Relaxed point defects in ZrMgNi4 (F-43m)

Each is one defect in a periodic cell, named by the atoms that it adds and removes. Nearby atoms may have rearranged, and its site needn't be the most stable one. Unless it was free, the lattice is the bulk crystal's, which may come from another functional.

One interstitial C atom (CMg8Ni32Zr8), relaxed in r2SCAN with the lattice free:
49
Lattice="-6.8676 -0.0354 6.7622 0.0827 6.8086 6.8086 0 6.7977 -6.7976" pbc="T T T"
Ni -0.825 7.654 -4.221
Ni -0.825 5.953 -2.52
Mg -1.687 8.483 -1.691
Ni -2.609 5.978 -0.873
Ni -0.706 11.043 -0.86
Ni -0.927 4.269 -0.809
Ni -4.346 7.669 -0.805
Zr -3.039 10.363 0.189
Ni -4.274 5.929 0.837
Ni -0.927 2.567 0.893
Ni -2.507 7.603 0.855
Ni -0.706 9.314 0.869
Mg -5.057 8.502 1.605
Mg -1.675 5.061 1.685
Mg -1.551 12.023 1.849
Ni -5.992 5.919 2.543
Ni -0.791 7.583 2.533
Ni -2.609 2.503 2.602
Ni -4.274 4.213 2.553
Ni -2.471 9.323 2.593
Ni -4.193 11.026 2.565
Zr -3.471 -0.004 3.417
Zr -3.431 6.739 3.362
Zr -6.806 10.135 3.357
Zr 0.038 10.184 3.388
Ni -2.507 4.231 4.226
Ni -0.791 5.909 4.206
Ni -5.961 7.597 4.22
Ni -4.223 9.316 4.219
Ni -4.346 2.572 4.292
Ni -2.512 11.046 4.254
Mg -1.773 8.422 5.046
Mg -5.057 4.981 5.126
Mg -5.076 11.858 5.078
Ni -6.429 2.354 5.776
Ni -2.471 5.969 5.947
Ni -4.223 7.595 5.94
Ni -5.923 9.305 5.929
C -4.77 2.721 6.142
Zr -6.806 6.734 6.759
Zr 0.038 6.765 6.808
Zr -3.37 10.185 6.808
Ni -5.861 4.073 7.494
Ni -4.193 5.941 7.649
Ni -5.919 11.011 7.635
Ni -2.512 7.63 7.67
Mg -5.076 8.454 8.482
Ni -5.974 5.828 9.249
Ni -5.937 7.508 10.93
